Relaxed structures from a DFT study of F on O's site in a stack of amorphous HfO2 between Ru(0001) electrodes

They can include metastable forms and reference structures, such as a clean host or a free molecule. Learned potentials proposed many of the starting structures, and made any amorphous part.

A periodic cell (FHf43O85Ru75), relaxed in r2SCAN:
204
Lattice="9.7515 0 0 0.3751 9.7442 0 0.8912 0.2495 27.3937" pbc="T T T"
Ru 9.478 0.322 0.039
Ru 2.327 0.966 0.039
Ru 7.579 2.287 0.03
Ru 8.315 4.811 0.05
Ru 9.088 7.402 0.021
Ru 1.943 8.127 0.006
Ru 0.406 2.832 0.117
Ru 3.843 0.491 2.041
Ru 6.454 1.149 2.026
Ru 4.582 3.103 2.02
Ru 2.714 5.075 1.979
Ru 5.329 5.73 1.989
Ru 7.95 6.347 2.037
Ru 0.838 6.988 2.029
Ru 3.475 7.647 2
Ru 6.099 8.303 1.992
Ru 9.083 1.782 2.128
Ru 1.963 2.444 2.14
Ru 7.222 3.734 2.123
Ru 9.847 4.413 2.111
Ru 8.703 8.94 2.056
Ru 1.596 9.596 2.063
Ru 9.458 0.269 4.224
Ru 2.355 0.921 4.209
Ru 4.976 1.577 4.178
Ru 7.587 2.207 4.207
Ru 0.463 2.883 4.211
Ru 3.091 3.581 4.173
Ru 5.704 4.224 4.155
Ru 8.349 4.851 4.199
Ru 1.245 5.504 4.196
Ru 3.845 6.14 4.175
Ru 6.461 6.796 4.184
Ru 9.101 7.439 4.203
Ru 1.973 8.079 4.204
Ru 4.605 8.731 4.188
Ru 7.209 9.377 4.193
Ru 3.838 0.48 6.347
Ru 1.978 2.45 6.304
Ru 4.597 3.112 6.269
Ru 7.192 3.736 6.288
Ru 9.844 4.401 6.327
Ru 2.722 5.064 6.334
Ru 7.975 6.327 6.334
Ru 3.472 7.651 6.333
Ru 6.467 1.146 6.355
Ru 9.092 1.791 6.359
Ru 5.347 5.705 6.356
Ru 0.839 7.006 6.371
Ru 6.071 8.303 6.362
Ru 8.698 8.945 6.383
Ru 1.579 9.598 6.353
Ru 3.153 3.547 8.302
Ru 8.337 4.758 8.35
Ru 2.342 0.959 8.444
Ru 4.973 1.665 8.363
Ru 7.536 2.265 8.379
Ru 0.557 2.866 8.361
Ru 5.704 4.175 8.363
Ru 6.521 6.8 8.428
Ru 9.075 7.386 8.405
Ru 1.978 8.115 8.383
Ru 4.546 8.738 8.444
Ru 7.129 9.449 8.441
Ru 9.443 0.221 8.49
Ru 1.221 5.478 8.457
Ru 3.845 6.115 8.5
O 1.635 2.089 10.156
O 8.737 3.477 10.278
O 7.648 7.076 10.341
O 6.492 0.26 10.535
O 1.259 5.276 10.623
O 9.219 0.165 10.816
O 3.708 5.895 10.778
Hf 2.127 7.268 10.918
Hf 8.901 5.473 10.956
Hf 2.769 3.754 11.115
Hf 5.676 6.281 11.087
Hf 4.514 0.199 11.161
Hf 9.686 2.046 11.273
Hf 8.127 8.728 11.546
O 4.098 2.14 11.593
O 6.99 4.908 11.644
O 9.91 7.339 11.668
O 3.021 9.011 11.677
O 5.838 8.148 11.861
O 1.221 3.225 12.302
O 3.536 4.229 12.918
O 9.182 4.924 12.958
O 2.271 7.007 13.139
O 5.362 6.067 13.203
O 7.981 7.107 13.222
O 4.491 0.279 13.345
O 9.16 1.779 13.332
O 7.609 9.529 13.393
Hf 4.384 2.449 13.728
O 6.244 3.102 13.735
Hf 7.218 4.806 13.734
Hf 10.044 6.658 13.726
Hf 2.868 9.278 13.749
O 2.263 1.551 13.884
Hf 6.192 7.966 13.938
Hf 0.837 2.937 14.326
Hf 3.582 5.835 14.301
O 10.445 8.77 14.382
O 1.486 4.992 14.562
O 4.255 7.921 14.665
Hf 8.4 0.606 14.819
O 6.741 6.162 15.245
O 8.637 3.917 15.275
O 4.216 4.212 15.304
O 4.37 1.595 15.693
O 9.585 6.615 15.786
O 2.686 9.498 15.849
O 6.456 8.662 15.91
O 9.872 1.546 15.98
O 7.271 1.541 16.206
O 2.546 6.746 16.178
O 1.909 3.113 16.263
Hf 1.165 8.374 16.5
O 8.881 8.944 16.489
Hf 4.64 9.437 16.478
Hf 1.299 5.093 16.633
Hf 7.737 7.086 16.693
Hf 3.996 3.134 16.96
Hf 7.925 3.374 17.048
F 5.179 6.397 17.587
O 5.894 3.589 17.715
Hf 0.963 1.924 17.837
O 3.035 4.766 17.829
O 7.796 5.381 17.848
Hf 7.407 0.265 17.931
O 9.883 3.938 17.924
O 5.438 0.645 18.004
O 0.968 6.651 18.089
O 3.832 8.59 18.075
O 1.088 9.61 18.181
O 2.992 1.773 18.27
O 8.471 1.953 18.471
Hf 3.122 6.75 18.453
O 7.412 8.065 18.465
Hf 5.984 5.159 19.059
Hf 4.325 0.833 19.708
Hf 9.541 5.52 19.681
O 4.295 6.028 20.009
O 8.577 9.752 20.033
O 2.372 7.573 20.119
O 7.338 6.128 20.219
Hf 10.729 9.037 20.226
O 1.532 4.881 20.261
O 10.378 1.57 20.404
O 8.509 3.932 20.391
O 9.468 7.447 20.42
O 5.512 8.762 20.379
O 5.759 4.025 20.62
O 6.127 1.443 20.664
Hf 7.429 8.107 20.69
Hf 8.315 1.995 20.824
O 3.19 9.747 20.788
O 3.607 2.514 20.883
Hf 3.087 4.542 21.386
Hf 4.015 7.783 21.394
Hf 7.061 5.037 22.004
Hf 1.985 1.438 22.097
O 5.9 6.866 22.149
O 1.201 9.302 22.225
Hf 5.321 2.452 22.261
O 2.935 6.257 22.441
O 7.317 3.042 22.472
O 8.896 5.699 22.479
O 1.953 3.447 22.699
O 7.678 8.616 22.706
O 8.849 1.276 22.754
O 4.782 4.288 22.883
O 3.949 1.182 22.996
O 4.071 8.361 23.349
Hf 9.388 9.101 23.594
O 6.957 5.361 24.094
O 10.393 7.423 24.075
Hf 6.186 7.489 24.112
O 1.705 1.294 24.165
Hf 2.652 6.92 24.33
Hf 7.979 2.238 24.39
O 5.967 2.377 24.416
Hf 9.15 5.808 24.439
O 9.35 3.689 24.455
Hf 3.548 0.27 24.771
Hf 1.613 3.244 24.809
Hf 5.336 4.325 24.955
O 1.583 5.338 25.042
O 4.61 6.325 25.025
O 7.966 7.423 25.118
O 8.437 0.426 25.191
O 5.687 9.109 25.232
O 3.555 3.522 25.265
O 2.629 8.618 25.394
Ru 5.869 1.876 27.347
Ru 2.019 5.68 27.314
Ru 4.719 6.364 27.275
Ru 7.441 7.037 27.269
Ru 5.515 9.014 27.325
Ru 8.166 9.693 27.321
Ru 3.888 3.736 27.365
Ru 6.655 4.42 27.39

A periodic cell (FHf43O85Ru75), relaxed in r2SCAN:
204
Lattice="9.7515 0 0 0.3751 9.7442 0 0.8912 0.2495 27.3937" pbc="T T T"
Ru 9.478 0.327 0.031
Ru 2.334 0.969 0.025
Ru 7.585 2.294 0.03
Ru 5.779 4.178 0.004
Ru 8.321 4.811 0.041
Ru 9.086 7.402 0.022
Ru 0.413 2.835 0.097
Ru 3.845 0.496 2.03
Ru 6.454 1.153 2.026
Ru 4.583 3.104 2.02
Ru 2.719 5.08 1.974
Ru 5.332 5.738 1.986
Ru 7.953 6.352 2.035
Ru 0.841 6.995 2.024
Ru 3.475 7.654 1.993
Ru 6.101 8.306 1.986
Ru 9.088 1.789 2.119
Ru 1.964 2.449 2.126
Ru 7.228 3.739 2.122
Ru 9.851 4.414 2.099
Ru 8.706 8.945 2.052
Ru 1.601 9.6 2.052
Ru 9.46 0.274 4.219
Ru 2.354 0.926 4.204
Ru 4.974 1.581 4.174
Ru 7.589 2.21 4.202
Ru 0.464 2.886 4.207
Ru 3.088 3.582 4.169
Ru 5.703 4.226 4.151
Ru 8.352 4.855 4.193
Ru 1.243 5.507 4.19
Ru 3.843 6.144 4.173
Ru 6.46 6.8 4.179
Ru 9.1 7.443 4.199
Ru 1.972 8.085 4.199
Ru 4.603 8.735 4.182
Ru 7.209 9.381 4.187
Ru 3.834 0.485 6.347
Ru 6.465 1.152 6.348
Ru 1.975 2.455 6.308
Ru 4.591 3.114 6.272
Ru 7.19 3.738 6.279
Ru 9.843 4.403 6.325
Ru 2.717 5.066 6.329
Ru 5.34 5.709 6.348
Ru 7.972 6.329 6.327
Ru 3.467 7.655 6.332
Ru 9.089 1.795 6.357
Ru 0.837 7.009 6.37
Ru 6.066 8.309 6.355
Ru 8.697 8.951 6.379
Ru 1.576 9.603 6.353
Ru 3.147 3.549 8.308
Ru 8.329 4.765 8.339
Ru 4.969 1.673 8.361
Ru 7.538 2.272 8.378
Ru 0.55 2.866 8.365
Ru 5.696 4.173 8.354
Ru 6.517 6.813 8.416
Ru 9.064 7.391 8.402
Ru 1.971 8.115 8.385
Ru 4.541 8.729 8.444
Ru 7.125 9.456 8.433
Ru 9.439 0.227 8.488
Ru 2.339 0.969 8.45
Ru 1.211 5.477 8.46
Ru 3.83 6.117 8.498
O 1.599 2.096 10.181
O 8.702 3.467 10.305
O 7.644 7.1 10.301
O 6.463 0.28 10.524
O 1.224 5.258 10.637
O 9.201 0.183 10.848
O 3.662 5.866 10.787
Hf 8.862 5.477 10.934
Hf 2.101 7.257 10.924
Hf 5.607 6.331 11.037
Hf 4.477 0.185 11.139
Hf 2.753 3.732 11.154
Hf 9.661 2.058 11.319
O 6.896 4.924 11.549
Hf 8.093 8.744 11.543
O 4.082 2.108 11.633
O 9.891 7.335 11.659
O 2.995 8.996 11.684
O 5.821 8.168 11.838
O 1.205 3.225 12.343
O 3.522 4.168 12.973
O 9.055 4.927 12.959
O 7.916 7.136 13.122
O 5.286 6.076 13.163
O 2.252 7.007 13.163
O 4.49 0.194 13.36
O 9.195 1.785 13.41
O 7.622 9.543 13.416
Hf 7.07 4.868 13.604
Hf 9.997 6.659 13.691
Hf 4.409 2.38 13.768
O 6.271 3.089 13.75
Hf 2.871 9.212 13.772
O 2.312 1.516 13.93
Hf 6.152 7.983 13.929
Hf 0.908 2.893 14.377
Hf 3.496 5.755 14.378
O 10.441 8.743 14.404
O 1.438 4.983 14.499
O 4.217 7.84 14.744
Hf 8.468 0.534 14.849
O 6.752 6.168 15.157
O 4.262 4.144 15.323
O 8.995 3.963 15.524
O 4.385 1.484 15.718
O 9.483 6.665 15.725
O 6.442 8.666 15.899
O 2.66 9.44 15.851
O 9.968 1.517 16.037
O 7.338 1.505 16.212
O 2.431 6.454 16.303
O 1.961 3.271 16.423
Hf 0.807 5.066 16.548
O 8.903 8.908 16.542
Hf 1.196 8.316 16.59
Hf 4.592 9.306 16.551
Hf 7.617 7.06 16.734
Hf 4.037 3.06 16.973
Hf 7.972 3.28 17.139
F 5.554 6.618 17.501
O 5.983 3.377 17.743
O 7.751 5.287 17.751
Hf 0.995 1.907 17.913
O 3.57 8.284 17.936
Hf 7.41 0.224 17.953
O 5.396 0.494 18.045
O 9.9 3.845 18.088
O 10.549 6.505 18.139
O 3.827 4.699 18.199
O 1.075 9.577 18.234
O 3.021 1.704 18.29
O 8.478 1.875 18.529
O 7.469 8.063 18.516
Hf 2.907 6.518 18.567
Hf 5.844 5.086 18.896
Hf 4.369 0.883 19.767
Hf 9.588 5.474 19.948
O 7.245 6.089 20.137
O 4.337 6.212 20.065
O 8.553 9.733 20.091
O 1.74 4.939 20.164
O 2.277 7.576 20.178
O 8.384 3.894 20.341
Hf 10.683 9.053 20.276
O 10.382 1.603 20.419
O 5.51 8.82 20.405
O 9.435 7.443 20.493
O 5.548 4.09 20.624
O 6.149 1.502 20.694
Hf 7.388 8.037 20.69
O 3.189 9.773 20.754
Hf 8.295 1.963 20.851
O 3.629 2.483 20.945
Hf 3.359 4.574 21.299
Hf 3.978 7.833 21.364
Hf 6.975 5.018 21.912
Hf 2.019 1.481 22.087
O 5.941 6.902 22.141
Hf 5.349 2.416 22.35
O 8.941 5.57 22.26
O 1.234 9.36 22.256
O 3.032 6.218 22.428
O 7.325 3.05 22.477
O 2.063 3.492 22.682
O 7.702 8.603 22.724
O 8.81 1.238 22.778
O 4.876 4.287 22.919
O 3.985 1.139 23.031
O 4.061 8.346 23.358
Hf 9.417 9.072 23.619
O 10.442 7.335 23.834
O 7.04 5.396 24.021
Hf 6.273 7.52 24.093
O 1.741 1.329 24.162
Hf 9.198 5.778 24.266
Hf 2.699 6.883 24.296
Hf 8.039 2.237 24.414
O 9.419 3.688 24.382
O 6.027 2.387 24.465
Hf 1.702 3.287 24.748
Hf 3.882 9.945 24.771
Hf 5.431 4.369 24.982
O 4.673 6.339 25.017
O 1.57 5.368 25.061
O 8.095 7.426 25.057
O 8.502 0.418 25.225
O 5.701 9.112 25.22
O 3.621 3.617 25.261
O 2.528 8.582 25.366
Ru 5.871 1.879 27.337
Ru 2.025 5.69 27.317
Ru 4.728 6.378 27.269
Ru 7.449 7.035 27.263
Ru 5.517 9.019 27.311
Ru 8.172 9.698 27.322
Ru 3.895 3.746 27.36
Ru 2.828 8.375 27.384

A periodic cell (Hf43O86Ru75), relaxed in r2SCAN:
204
Lattice="9.7515 0 0 0.3751 9.7442 0 0.8912 0.2495 27.3937" pbc="T T T"
Ru 9.465 0.307 0.031
Ru 2.314 0.945 0.036
Ru 7.571 2.269 0.036
Ru 5.762 4.155 0.01
Ru 9.074 7.378 0.018
Ru 0.406 2.812 0.104
Ru 8.31 4.784 0.051
Ru 3.831 0.475 2.038
Ru 6.443 1.128 2.028
Ru 4.572 3.083 2.026
Ru 2.704 5.057 1.983
Ru 5.316 5.711 1.997
Ru 7.941 6.329 2.039
Ru 0.828 6.972 2.025
Ru 3.462 7.63 1.998
Ru 6.086 8.283 1.991
Ru 9.077 1.77 2.118
Ru 1.948 2.427 2.134
Ru 7.21 3.716 2.12
Ru 9.838 4.391 2.105
Ru 8.692 8.921 2.053
Ru 1.586 9.576 2.053
Ru 9.445 0.252 4.219
Ru 2.341 0.903 4.207
Ru 4.961 1.558 4.179
Ru 7.575 2.191 4.207
Ru 0.45 2.865 4.214
Ru 3.076 3.56 4.175
Ru 5.691 4.204 4.157
Ru 8.338 4.831 4.198
Ru 1.23 5.486 4.193
Ru 3.83 6.121 4.178
Ru 6.447 6.777 4.181
Ru 9.087 7.422 4.2
Ru 1.957 8.062 4.202
Ru 4.588 8.714 4.184
Ru 7.197 9.36 4.189
Ru 3.818 0.463 6.349
Ru 6.451 1.129 6.347
Ru 1.961 2.43 6.309
Ru 4.579 3.096 6.282
Ru 7.178 3.721 6.291
Ru 9.829 4.387 6.331
Ru 2.702 5.044 6.337
Ru 7.96 6.308 6.327
Ru 3.455 7.635 6.333
Ru 9.077 1.774 6.359
Ru 5.328 5.687 6.35
Ru 0.825 6.987 6.369
Ru 6.054 8.285 6.351
Ru 8.686 8.931 6.379
Ru 1.562 9.582 6.354
Ru 3.131 3.524 8.311
Ru 4.96 1.648 8.363
Ru 7.512 2.247 8.373
Ru 0.538 2.853 8.363
Ru 5.681 4.153 8.359
Ru 8.328 4.722 8.36
Ru 6.505 6.792 8.409
Ru 9.047 7.376 8.402
Ru 1.96 8.1 8.384
Ru 4.529 8.706 8.44
Ru 7.111 9.433 8.427
Ru 9.429 0.215 8.49
Ru 2.324 0.944 8.455
Ru 1.204 5.466 8.459
Ru 3.819 6.1 8.499
O 1.589 2.128 10.169
O 8.719 3.516 10.293
O 7.646 7.122 10.27
O 6.444 0.302 10.496
O 1.219 5.281 10.63
O 9.191 0.232 10.826
O 3.66 5.877 10.782
Hf 2.1 7.281 10.937
Hf 8.865 5.522 10.953
Hf 5.605 6.351 11.034
Hf 4.463 0.214 11.169
Hf 2.754 3.764 11.163
Hf 9.656 2.102 11.333
O 6.898 4.937 11.52
Hf 8.094 8.77 11.52
O 4.073 2.145 11.611
O 9.894 7.371 11.64
O 2.993 9.021 11.683
O 5.824 8.192 11.821
O 1.218 3.245 12.35
O 3.525 4.194 12.97
O 9.063 4.937 12.957
O 5.296 6.084 13.133
O 2.234 7.03 13.148
O 7.918 7.137 13.053
O 4.493 0.249 13.339
O 9.187 1.83 13.407
O 7.631 9.556 13.389
Hf 7.066 4.873 13.577
O 6.272 3.097 13.723
Hf 9.987 6.681 13.71
Hf 4.401 2.416 13.764
Hf 2.843 9.231 13.788
O 2.302 1.527 13.943
Hf 6.172 7.995 13.91
Hf 0.909 2.929 14.4
Hf 3.515 5.803 14.372
O 10.428 8.777 14.375
O 1.464 5.025 14.502
O 4.229 7.874 14.659
Hf 8.448 0.572 14.842
O 6.777 6.187 15.106
O 4.279 4.2 15.323
O 9.035 3.998 15.531
O 4.388 1.555 15.699
O 9.519 6.692 15.731
O 6.415 8.709 15.851
O 2.659 9.372 15.882
O 9.984 1.532 16.03
O 7.363 1.562 16.203
O 2.561 6.524 16.266
O 1.977 3.294 16.396
O 8.853 8.946 16.509
Hf 4.625 9.421 16.516
Hf 0.891 5.131 16.557
Hf 1.085 8.316 16.565
Hf 7.357 7.039 16.834
Hf 4.056 3.137 16.99
Hf 8.008 3.318 17.128
O 5.465 6.576 17.577
O 6.019 3.462 17.67
O 7.844 5.319 17.827
Hf 1.025 1.923 17.903
Hf 7.468 0.263 17.973
O 5.488 0.612 18.001
O 9.952 3.896 18.085
O 0.972 6.576 18.08
O 3.84 8.615 18.148
O 3.037 1.709 18.238
O 1.059 9.579 18.205
O 3.751 4.655 18.31
Hf 3.246 6.708 18.406
O 8.518 1.924 18.536
O 7.49 8.122 18.561
Hf 5.882 5.112 18.906
Hf 4.364 0.797 19.691
Hf 9.598 5.453 19.798
O 4.383 6.201 20.096
O 2.37 7.537 20.055
O 8.619 9.731 20.116
O 7.266 6.095 20.175
Hf 10.743 8.995 20.231
O 1.611 4.829 20.299
O 10.42 1.58 20.393
O 8.419 3.908 20.383
O 9.486 7.404 20.456
O 5.558 8.808 20.458
O 6.166 1.486 20.638
O 5.547 4.07 20.659
Hf 7.443 8.038 20.718
Hf 8.325 1.965 20.842
O 3.191 9.727 20.754
O 3.614 2.442 20.89
Hf 3.333 4.569 21.221
Hf 4.002 7.81 21.365
Hf 6.988 5.014 21.936
Hf 2.021 1.451 22.05
O 5.949 6.883 22.18
O 1.253 9.294 22.229
Hf 5.327 2.409 22.263
O 8.887 5.625 22.39
O 3.003 6.217 22.406
O 7.308 3.019 22.474
O 2.07 3.449 22.686
O 8.893 1.278 22.769
O 7.742 8.584 22.768
O 4.809 4.251 22.93
O 3.986 1.121 22.998
O 4.084 8.321 23.376
Hf 9.46 9.103 23.596
O 10.398 7.356 23.975
O 6.983 5.344 24.07
Hf 6.224 7.477 24.125
O 1.732 1.284 24.152
Hf 9.142 5.773 24.344
Hf 2.671 6.871 24.273
Hf 8.01 2.227 24.384
O 9.389 3.678 24.444
O 6.001 2.355 24.457
Hf 1.681 3.264 24.676
Hf 3.898 9.942 24.741
Hf 5.368 4.305 24.953
O 4.624 6.3 25.042
O 1.6 5.334 25.074
O 8.487 0.422 25.209
O 7.993 7.359 25.173
O 5.694 9.098 25.246
O 3.58 3.511 25.301
O 2.574 8.562 25.379
Ru 5.863 1.859 27.342
Ru 2.012 5.66 27.318
Ru 4.712 6.345 27.276
Ru 7.432 7.009 27.277
Ru 5.502 9 27.321
Ru 8.155 9.674 27.321
Ru 3.883 3.72 27.378
Ru 2.821 8.356 27.387

A periodic cell (Hf43O86Ru75), relaxed in HSE06:
204
Lattice="9.7515 0 0 0.3751 9.7442 0 0.8912 0.2495 27.3937" pbc="T T T"
Ru 5.002 1.627 0.015
Ru 2.997 3.476 0.041
Ru 9.478 0.327 0.1
Ru 2.306 0.949 0.095
Ru 7.571 2.28 0.091
Ru 5.773 4.154 0.061
Ru 8.311 4.797 0.119
Ru 9.084 7.38 0.07
Ru 1.949 8.128 0.056
Ru 0.418 2.823 0.169
Ru 2.712 5.066 2.01
Ru 5.329 5.725 2.023
Ru 3.472 7.637 2.03
Ru 6.095 8.296 2.025
Ru 3.84 0.484 2.068
Ru 6.46 1.141 2.051
Ru 4.582 3.098 2.051
Ru 9.845 4.4 2.146
Ru 7.949 6.338 2.065
Ru 0.84 6.983 2.056
Ru 8.697 8.926 2.083
Ru 1.601 9.587 2.083
Ru 9.085 1.787 2.151
Ru 1.957 2.436 2.179
Ru 7.223 3.716 2.176
Ru 9.454 0.259 4.223
Ru 2.365 0.904 4.213
Ru 4.981 1.555 4.188
Ru 7.587 2.192 4.221
Ru 0.459 2.872 4.223
Ru 3.086 3.585 4.183
Ru 5.695 4.23 4.16
Ru 8.349 4.845 4.209
Ru 1.254 5.507 4.195
Ru 3.852 6.116 4.187
Ru 6.455 6.781 4.189
Ru 9.104 7.429 4.212
Ru 1.954 8.074 4.216
Ru 4.6 8.734 4.19
Ru 7.204 9.371 4.191
Ru 3.83 0.457 6.335
Ru 6.464 1.129 6.33
Ru 9.095 1.777 6.331
Ru 1.98 2.438 6.285
Ru 4.594 3.102 6.259
Ru 7.181 3.737 6.29
Ru 9.839 4.403 6.315
Ru 2.712 5.059 6.318
Ru 5.345 5.694 6.336
Ru 7.967 6.316 6.312
Ru 3.47 7.646 6.304
Ru 6.058 8.283 6.341
Ru 1.572 9.586 6.338
Ru 0.836 6.998 6.353
Ru 8.688 8.941 6.364
Ru 4.993 1.666 8.317
Ru 7.493 2.26 8.318
Ru 0.58 2.869 8.321
Ru 3.14 3.544 8.251
Ru 5.68 4.139 8.312
Ru 8.357 4.673 8.343
Ru 1.984 8.11 8.338
Ru 9.441 0.205 8.443
Ru 2.311 0.95 8.406
Ru 1.225 5.47 8.416
Ru 6.534 6.804 8.401
Ru 9.042 7.394 8.369
Ru 4.526 8.714 8.392
Ru 7.103 9.428 8.388
Ru 3.824 6.102 8.466
O 1.576 2.093 10.09
O 8.739 3.559 10.207
O 7.645 7.102 10.244
O 6.427 0.267 10.451
O 1.237 5.307 10.566
O 9.155 0.215 10.737
O 3.696 5.906 10.706
Hf 2.102 7.282 10.896
Hf 8.887 5.531 10.954
Hf 2.732 3.756 11.067
Hf 5.652 6.303 11.055
Hf 4.463 0.209 11.171
Hf 9.633 2.084 11.227
O 4.055 2.162 11.53
Hf 8.086 8.751 11.49
O 6.975 4.93 11.579
O 9.891 7.381 11.623
O 2.998 9.013 11.671
O 5.84 8.166 11.825
O 1.192 3.22 12.251
O 3.485 4.246 12.869
O 9.17 4.936 12.925
O 5.339 6.065 13.144
O 2.214 6.995 13.091
O 7.955 7.092 13.087
O 4.461 0.332 13.291
O 9.149 1.783 13.293
O 7.614 9.513 13.368
Hf 4.347 2.479 13.691
O 6.211 3.11 13.651
Hf 7.194 4.803 13.682
Hf 10.002 6.681 13.742
Hf 2.824 9.299 13.76
O 2.243 1.578 13.874
Hf 6.195 7.945 13.914
Hf 0.813 2.967 14.301
Hf 3.55 5.858 14.252
O 10.437 8.776 14.372
O 4.232 7.936 14.546
O 1.456 5.019 14.556
Hf 8.396 0.609 14.806
O 8.581 3.918 15.223
O 4.215 4.235 15.246
O 6.763 6.202 15.153
O 4.374 1.637 15.663
O 9.551 6.636 15.791
O 9.873 1.591 15.934
O 6.403 8.673 15.864
O 2.679 9.478 15.856
O 2.585 6.775 16.128
O 7.301 1.551 16.207
O 1.928 3.149 16.234
Hf 1.12 8.344 16.526
O 8.843 8.95 16.467
Hf 4.651 9.514 16.475
Hf 1.34 5.146 16.64
Hf 7.555 7.087 16.768
Hf 4.029 3.196 16.934
Hf 7.953 3.388 17.029
O 5.938 3.602 17.693
O 5.369 6.526 17.701
Hf 1.004 1.952 17.775
O 3.083 4.816 17.8
O 9.932 3.954 17.903
O 7.861 5.374 17.867
Hf 7.479 0.303 17.953
O 5.503 0.674 17.989
O 1.038 6.696 18.06
O 3.871 8.779 18.136
O 3.029 1.825 18.236
O 1.061 9.643 18.166
Hf 3.369 6.817 18.376
O 8.53 1.99 18.473
O 7.506 8.134 18.52
Hf 6.034 5.197 19.028
Hf 4.344 0.791 19.669
Hf 9.602 5.526 19.676
O 2.466 7.59 20.048
O 4.303 6.018 20.057
O 8.639 9.776 20.078
Hf 1.05 9.03 20.217
O 1.55 4.843 20.306
O 7.374 6.155 20.251
O 8.521 3.962 20.414
O 9.532 7.445 20.435
O 5.549 8.748 20.417
O 10.413 1.564 20.464
O 6.148 1.446 20.646
O 5.702 4.071 20.692
Hf 7.487 8.13 20.71
Hf 8.367 2.01 20.841
O 3.222 9.739 20.812
O 3.616 2.485 20.899
Hf 3.176 4.559 21.351
Hf 4.039 7.767 21.41
Hf 7.08 5.042 22.015
Hf 2.036 1.438 22.105
Hf 5.339 2.443 22.241
O 5.907 6.849 22.21
O 1.241 9.273 22.24
O 7.33 3.034 22.487
O 2.945 6.254 22.46
O 8.9 5.703 22.567
O 2.01 3.438 22.735
O 8.875 1.281 22.782
O 7.739 8.571 22.76
O 3.997 1.157 23.022
O 4.741 4.237 22.964
O 4.085 8.336 23.401
Hf 9.448 9.11 23.598
O 6.943 5.325 24.129
O 1.742 1.278 24.189
O 10.377 7.416 24.193
Hf 6.177 7.451 24.171
Hf 8 2.221 24.407
Hf 2.654 6.909 24.354
O 5.999 2.366 24.457
O 9.375 3.671 24.524
Hf 9.126 5.787 24.509
Hf 3.567 0.236 24.781
Hf 1.655 3.249 24.772
Hf 5.328 4.282 24.975
O 1.63 5.326 25.121
O 4.603 6.296 25.097
O 8.458 0.412 25.214
O 7.91 7.339 25.251
O 5.683 9.077 25.304
O 3.569 3.45 25.377
O 2.66 8.587 25.457
Ru 4.714 6.347 27.325
Ru 7.443 7.025 27.334
Ru 2.013 5.652 27.358
Ru 5.506 9.011 27.375
Ru 8.167 9.691 27.366
